Relaxed crystal structures

Ba2AgBi (Fm-3m), relaxed in r2SCAN+rVV10:
{"group": "Fm-3m", "cell": {"a": 8.354}, "sites": [["Ba", "8c", 0.25, 0.25, 0.25], ["Ag", "4a", 0, 0, 0], ["Bi", "4b", 0.5, 0.5, 0.5]]}

K2AgBi (Cmcm), relaxed in r2SCAN+rVV10:
{"group": "Cmcm", "cell": {"a": 10.538, "b": 8.366, "c": 6.316}, "sites": [["K", "8g", 0.1728, 0.6525, 0.25], ["Ag", "4a", 0, 0, 0], ["Bi", "4c", 0, 0.2729, 0.25]]}

Li2AgSb (F-43m), relaxed in r2SCAN+rVV10:
{"group": "F-43m", "cell": {"a": 6.587}, "sites": [["Sb", "4a", 0, 0, 0], ["Li", "4b", 0.5, 0.5, 0.5], ["Ag", "4c", 0.25, 0.25, 0.25], ["Li", "4d", 0.75, 0.75, 0.75]]}

Na2AgSb (Cmcm), relaxed in r2SCAN+rVV10:
{"group": "Cmcm", "cell": {"a": 9.144, "b": 7.856, "c": 5.689}, "sites": [["Na", "8g", 0.1773, 0.6496, 0.25], ["Ag", "4a", 0, 0, 0], ["Sb", "4c", 0, 0.2927, 0.25]]}

Li2AgSb (Cmcm), relaxed in r2SCAN+rVV10:
{"group": "Cmcm", "cell": {"a": 8.041, "b": 7.442, "c": 5.455}, "sites": [["Li", "8g", 0.1794, 0.6574, 0.25], ["Ag", "4a", 0, 0, 0], ["Sb", "4c", 0, 0.3141, 0.25]]}

Li2AgSb (Cmcm), relaxed in r2SCANh:
{"group": "Cmcm", "cell": {"a": 8.089, "b": 7.462, "c": 5.481}, "sites": [["Li", "8g", 0.1791, 0.6565, 0.25], ["Ag", "4a", 0, 0, 0], ["Sb", "4c", 0, 0.3125, 0.25]]}

Na2AgAs (Cmcm), relaxed in r2SCAN+rVV10:
{"group": "Cmcm", "cell": {"a": 8.689, "b": 7.347, "c": 5.556}, "sites": [["Na", "8g", 0.1763, 0.645, 0.25], ["Ag", "4a", 0, 0, 0], ["As", "4c", 0, 0.2884, 0.25]]}

Li2AgAs (Cmcm), relaxed in r2SCAN+rVV10:
{"group": "Cmcm", "cell": {"a": 7.61, "b": 6.844, "c": 5.38}, "sites": [["Li", "8g", 0.1806, 0.6517, 0.25], ["Ag", "4a", 0, 0, 0], ["As", "4c", 0, 0.3133, 0.25]]}

AgScTe2 (P3m1), relaxed in r2SCAN+rVV10:
{"group": "P3m1", "cell": {"a": 4.246, "c": 7.39}, "sites": [["Sc", "1a", 0, 0, 0], ["Te", "1b", "1/3", "2/3", 0.2104], ["Te", "1c", "2/3", "1/3", 0.769], ["Ag", "1b", "1/3", "2/3", 0.5748]]}

Ca2AgSb (Fm-3m), relaxed in r2SCAN+rVV10:
{"group": "Fm-3m", "cell": {"a": 7.475}, "sites": [["Ca", "8c", 0.25, 0.25, 0.25], ["Ag", "4a", 0, 0, 0], ["Sb", "4b", 0.5, 0.5, 0.5]]}
